Relaxed structures from a DFT study of Ru(chd) adsorbed on Ru(0001)

They can include metastable forms and reference structures, such as a clean host or a free molecule. Learned potentials proposed many of the starting structures, and made any amorphous part.

A slab (C6H8Ru65), relaxed in rev-vdW-DF2 with the first 32 atoms held:
79
Lattice="10.8425 0 0 -5.4212 9.3898 0 0 0 25" pbc="T T F"
Ru 0 1.565 6
Ru 2.711 1.565 6
Ru 5.421 1.565 6
Ru 8.132 1.565 6
Ru -1.355 3.912 6
Ru 1.355 3.912 6
Ru 4.066 3.912 6
Ru 6.777 3.912 6
Ru -2.711 6.26 6
Ru 0 6.26 6
Ru 2.711 6.26 6
Ru 5.421 6.26 6
Ru -4.066 8.607 6
Ru -1.355 8.607 6
Ru 1.355 8.607 6
Ru 4.066 8.607 6
Ru 1.355 0.783 8.138
Ru 4.066 0.783 8.138
Ru 6.777 0.783 8.138
Ru 9.487 0.783 8.138
Ru 0 3.13 8.138
Ru 2.711 3.13 8.138
Ru 5.421 3.13 8.138
Ru 8.132 3.13 8.138
Ru -1.355 5.477 8.138
Ru 1.355 5.477 8.138
Ru 4.066 5.477 8.138
Ru 6.777 5.477 8.138
Ru -2.711 7.825 8.138
Ru 0 7.825 8.138
Ru 2.711 7.825 8.138
Ru 5.421 7.825 8.138
Ru 0.007 1.562 10.267
Ru 2.719 1.555 10.259
Ru 5.423 1.554 10.26
Ru 8.138 1.56 10.265
Ru -1.349 3.911 10.265
Ru 1.361 3.912 10.265
Ru 4.072 3.907 10.284
Ru 6.78 3.914 10.267
Ru -2.703 6.256 10.281
Ru 0.006 6.254 10.281
Ru 2.71 6.256 10.254
Ru 5.434 6.256 10.254
Ru -4.061 8.606 10.263
Ru -1.35 8.597 10.281
Ru 1.363 8.606 10.266
Ru 4.07 8.602 10.266
Ru 1.361 0.791 12.333
Ru 4.069 0.757 12.333
Ru 6.771 0.794 12.333
Ru 9.491 0.78 12.328
Ru 0.007 3.127 12.332
Ru 8.125 3.129 12.33
Ru -1.355 5.467 12.334
Ru 1.364 5.472 12.345
Ru 6.783 5.478 12.346
Ru -2.717 7.825 12.335
Ru 0.01 7.826 12.334
Ru 2.714 7.825 12.333
Ru 5.422 7.826 12.331
Ru 2.597 3.06 12.372
Ru 5.53 3.067 12.368
Ru 4.069 5.603 12.376
Ru 4.063 4.076 14.178
H 5.199 1.21 15.329
H 2.877 1.214 15.356
H 6.497 3.331 15.6
H 1.616 3.357 15.59
C 2.694 3.312 15.756
C 5.418 3.297 15.762
C 3.273 1.949 16.076
C 4.823 1.938 16.067
C 3.347 4.488 16.215
C 4.775 4.479 16.219
H 2.807 5.424 16.367
H 5.326 5.408 16.374
H 5.208 1.609 17.05
H 2.896 1.644 17.07

A slab (C6H8Ru65), relaxed in rev-vdW-DF2 with the first 32 atoms held:
79
Lattice="10.8425 0 0 -5.4212 9.3898 0 0 0 25" pbc="T T F"
Ru 0 1.565 6
Ru 2.711 1.565 6
Ru 5.421 1.565 6
Ru 8.132 1.565 6
Ru -1.355 3.912 6
Ru 1.355 3.912 6
Ru 4.066 3.912 6
Ru 6.777 3.912 6
Ru -2.711 6.26 6
Ru 0 6.26 6
Ru 2.711 6.26 6
Ru 5.421 6.26 6
Ru -4.066 8.607 6
Ru -1.355 8.607 6
Ru 1.355 8.607 6
Ru 4.066 8.607 6
Ru 1.355 0.783 8.138
Ru 4.066 0.783 8.138
Ru 6.777 0.783 8.138
Ru 9.487 0.783 8.138
Ru 0 3.13 8.138
Ru 2.711 3.13 8.138
Ru 5.421 3.13 8.138
Ru 8.132 3.13 8.138
Ru -1.355 5.477 8.138
Ru 1.355 5.477 8.138
Ru 4.066 5.477 8.138
Ru 6.777 5.477 8.138
Ru -2.711 7.825 8.138
Ru 0 7.825 8.138
Ru 2.711 7.825 8.138
Ru 5.421 7.825 8.138
Ru 0.007 1.561 10.281
Ru 2.717 1.559 10.281
Ru 5.421 1.562 10.254
Ru 8.145 1.561 10.254
Ru -1.35 3.911 10.263
Ru 1.36 3.902 10.281
Ru 4.073 3.911 10.266
Ru 6.781 3.908 10.266
Ru 2.713 6.249 10.259
Ru -2.704 6.258 10.267
Ru 0.009 6.25 10.259
Ru 5.427 6.255 10.265
Ru -4.06 8.605 10.265
Ru -1.349 8.607 10.265
Ru 1.361 8.602 10.284
Ru 4.069 8.609 10.267
Ru 1.356 0.772 12.334
Ru 4.074 0.777 12.345
Ru 9.494 0.783 12.345
Ru -0.007 3.13 12.335
Ru 2.721 3.131 12.334
Ru 5.425 3.13 12.333
Ru 8.133 3.132 12.331
Ru -1.35 5.486 12.333
Ru 1.358 5.452 12.333
Ru 4.06 5.489 12.333
Ru 6.781 5.475 12.328
Ru -2.703 7.822 12.332
Ru 5.415 7.824 12.33
Ru 6.78 0.909 12.375
Ru -0.113 7.756 12.373
Ru 2.82 7.762 12.367
Ru 1.356 8.774 14.178
H 2.463 5.9 15.334
H 0.142 5.936 15.375
H 3.792 8.004 15.587
H -1.089 8.097 15.608
C -0.011 8.037 15.767
C 2.713 7.985 15.757
C 2.101 6.636 16.07
C 0.552 6.668 16.089
C 0.662 9.206 16.216
C 2.089 9.178 16.212
H 8.076 0.711 16.358
H 5.556 0.76 16.368
H 2.488 6.306 17.053
H 0.177 6.373 17.087

A slab (C6H8Ru65), relaxed in rev-vdW-DF2 with the first 32 atoms held:
79
Lattice="10.8425 0 0 -5.4212 9.3898 0 0 0 25" pbc="T T F"
Ru 0 1.565 6
Ru 2.711 1.565 6
Ru 5.421 1.565 6
Ru 8.132 1.565 6
Ru -1.355 3.912 6
Ru 1.355 3.912 6
Ru 4.066 3.912 6
Ru 6.777 3.912 6
Ru -2.711 6.26 6
Ru 0 6.26 6
Ru 2.711 6.26 6
Ru 5.421 6.26 6
Ru -4.066 8.607 6
Ru -1.355 8.607 6
Ru 1.355 8.607 6
Ru 4.066 8.607 6
Ru 1.355 0.783 8.138
Ru 4.066 0.783 8.138
Ru 6.777 0.783 8.138
Ru 9.487 0.783 8.138
Ru 0 3.13 8.138
Ru 2.711 3.13 8.138
Ru 5.421 3.13 8.138
Ru 8.132 3.13 8.138
Ru -1.355 5.477 8.138
Ru 1.355 5.477 8.138
Ru 4.066 5.477 8.138
Ru 6.777 5.477 8.138
Ru -2.711 7.825 8.138
Ru 0 7.825 8.138
Ru 2.711 7.825 8.138
Ru 5.421 7.825 8.138
Ru -0.008 1.568 10.242
Ru 2.725 1.559 10.251
Ru 5.42 1.557 10.286
Ru 8.135 1.561 10.275
Ru -1.346 3.911 10.267
Ru 1.357 3.912 10.273
Ru 4.077 3.911 10.264
Ru 6.781 3.903 10.29
Ru -2.709 6.254 10.268
Ru 0.01 6.259 10.275
Ru 2.719 6.255 10.264
Ru 5.429 6.253 10.266
Ru -4.055 8.607 10.276
Ru -1.354 8.61 10.257
Ru 1.36 8.61 10.257
Ru 4.082 8.603 10.271
Ru 6.83 0.77 12.316
Ru 9.491 0.774 12.342
Ru 1.328 0.899 12.347
Ru -0.009 3.123 12.325
Ru 2.69 3.14 12.344
Ru 5.446 3.134 12.343
Ru 8.153 3.131 12.332
Ru -1.366 5.5 12.329
Ru 1.355 5.49 12.325
Ru 4.076 5.5 12.331
Ru 6.777 5.467 12.338
Ru 0.009 7.801 12.322
Ru 2.719 7.823 12.331
Ru -2.599 7.75 12.373
Ru 5.31 7.75 12.388
Ru 4.123 0.815 12.5
Ru -3.976 8.862 14.121
H 2.28 2.796 14.251
C 4.29 1.823 14.498
H 5.244 2.377 14.599
C 4.401 0.403 14.672
H -0.018 9.367 14.793
C 3.083 2.572 15.032
C -2.111 9.02 15.285
H 3.393 3.56 15.402
H -1.858 7.994 15.574
C 2.23 0.31 15.929
C 2.309 1.809 16.126
H 1.305 2.246 16.242
H -3.706 9.162 16.738
H 2.838 1.986 17.085

A slab (C6H8Ru65), relaxed in rev-vdW-DF2 with the first 32 atoms held:
79
Lattice="10.8425 0 0 -5.4212 9.3898 0 0 0 25" pbc="T T F"
Ru 0 1.565 6
Ru 2.711 1.565 6
Ru 5.421 1.565 6
Ru 8.132 1.565 6
Ru -1.355 3.912 6
Ru 1.355 3.912 6
Ru 4.066 3.912 6
Ru 6.777 3.912 6
Ru -2.711 6.26 6
Ru 0 6.26 6
Ru 2.711 6.26 6
Ru 5.421 6.26 6
Ru -4.066 8.607 6
Ru -1.355 8.607 6
Ru 1.355 8.607 6
Ru 4.066 8.607 6
Ru 1.355 0.783 8.138
Ru 4.066 0.783 8.138
Ru 6.777 0.783 8.138
Ru 9.487 0.783 8.138
Ru 0 3.13 8.138
Ru 2.711 3.13 8.138
Ru 5.421 3.13 8.138
Ru 8.132 3.13 8.138
Ru -1.355 5.477 8.138
Ru 1.355 5.477 8.138
Ru 4.066 5.477 8.138
Ru 6.777 5.477 8.138
Ru -2.711 7.825 8.138
Ru 0 7.825 8.138
Ru 2.711 7.825 8.138
Ru 5.421 7.825 8.138
Ru 0.023 1.571 10.239
Ru 2.721 6.244 10.245
Ru 2.721 1.559 10.276
Ru 5.425 1.569 10.254
Ru 8.134 1.561 10.264
Ru -1.354 3.902 10.27
Ru 1.358 3.912 10.271
Ru 4.073 3.907 10.273
Ru 6.785 3.906 10.274
Ru -2.701 6.258 10.269
Ru 0.007 6.255 10.269
Ru 5.424 6.263 10.275
Ru -4.067 8.603 10.274
Ru -1.353 8.607 10.269
Ru 1.364 8.602 10.276
Ru 4.068 8.604 10.263
Ru 1.362 0.783 12.331
Ru 4.094 0.782 12.327
Ru 0.003 3.128 12.331
Ru 2.709 3.129 12.333
Ru 5.426 3.132 12.329
Ru 8.129 3.132 12.345
Ru -1.356 5.469 12.331
Ru 1.37 5.5 12.328
Ru 4.074 5.47 12.328
Ru 6.777 5.484 12.331
Ru -2.722 7.823 12.334
Ru -0.02 7.814 12.334
Ru 5.42 7.823 12.348
Ru 6.738 0.754 12.388
Ru 9.551 0.844 12.373
Ru 2.654 7.768 12.381
Ru 8.466 0.066 14.306
H 1.338 6.796 15.326
H 0.018 8.701 15.28
H 3.81 6.997 15.61
H 6.415 1.588 15.678
C 6.999 0.677 15.828
C 3.148 7.848 15.789
C 1.694 7.527 16.07
C 0.794 8.789 16.059
C 3.723 9.038 16.328
C 8.314 0.807 16.355
H 4.793 9.124 16.53
H 8.751 1.787 16.564
H 0.257 8.886 17.021
H 1.637 7.024 17.054

A slab (C6H8Ru65), relaxed in rev-vdW-DF2 with the first 32 atoms held:
79
Lattice="10.8425 0 0 -5.4212 9.3898 0 0 0 25" pbc="T T F"
Ru 0 1.565 6
Ru 2.711 1.565 6
Ru 5.421 1.565 6
Ru 8.132 1.565 6
Ru -1.355 3.912 6
Ru 1.355 3.912 6
Ru 4.066 3.912 6
Ru 6.777 3.912 6
Ru -2.711 6.26 6
Ru 0 6.26 6
Ru 2.711 6.26 6
Ru 5.421 6.26 6
Ru -4.066 8.607 6
Ru -1.355 8.607 6
Ru 1.355 8.607 6
Ru 4.066 8.607 6
Ru 1.355 0.783 8.138
Ru 4.066 0.783 8.138
Ru 6.777 0.783 8.138
Ru 9.487 0.783 8.138
Ru 0 3.13 8.138
Ru 2.711 3.13 8.138
Ru 5.421 3.13 8.138
Ru 8.132 3.13 8.138
Ru -1.355 5.477 8.138
Ru 1.355 5.477 8.138
Ru 4.066 5.477 8.138
Ru 6.777 5.477 8.138
Ru -2.711 7.825 8.138
Ru 0 7.825 8.138
Ru 2.711 7.825 8.138
Ru 5.421 7.825 8.138
Ru 2.7 1.571 10.242
Ru 0.002 6.242 10.247
Ru 0.004 1.558 10.274
Ru 5.431 1.558 10.263
Ru 8.143 1.569 10.253
Ru -1.351 3.908 10.274
Ru 1.365 3.911 10.274
Ru 4.075 3.903 10.273
Ru 6.781 3.905 10.274
Ru -2.702 6.262 10.273
Ru 2.717 6.254 10.269
Ru 5.425 6.258 10.269
Ru -4.051 8.603 10.274
Ru -1.345 8.603 10.261
Ru 1.359 8.604 10.277
Ru 4.074 8.606 10.27
Ru 1.356 0.783 12.332
Ru 9.464 0.779 12.328
Ru 0.003 3.13 12.333
Ru 2.713 3.126 12.333
Ru 5.428 3.13 12.346
Ru 8.134 3.13 12.331
Ru -1.355 5.469 12.329
Ru 1.346 5.498 12.327
Ru 4.075 5.47 12.332
Ru 6.778 5.481 12.329
Ru -2.707 7.821 12.35
Ru 2.73 7.816 12.331
Ru 5.436 7.822 12.333
Ru 4.016 0.828 12.371
Ru 6.819 0.76 12.389
Ru 0.054 7.781 12.379
Ru 5.112 0.082 14.322
H 1.556 6.911 15.293
H 2.759 8.892 15.31
H -0.926 6.944 15.578
H 7.053 1.702 15.722
C -0.32 7.832 15.775
C 6.527 0.753 15.854
C 1.152 7.599 16.054
C 1.969 8.916 16.078
C -0.97 8.972 16.334
C 5.204 0.792 16.382
H -2.043 8.985 16.532
H 4.704 1.736 16.61
H 1.238 7.075 17.025
H 2.484 9.03 17.05
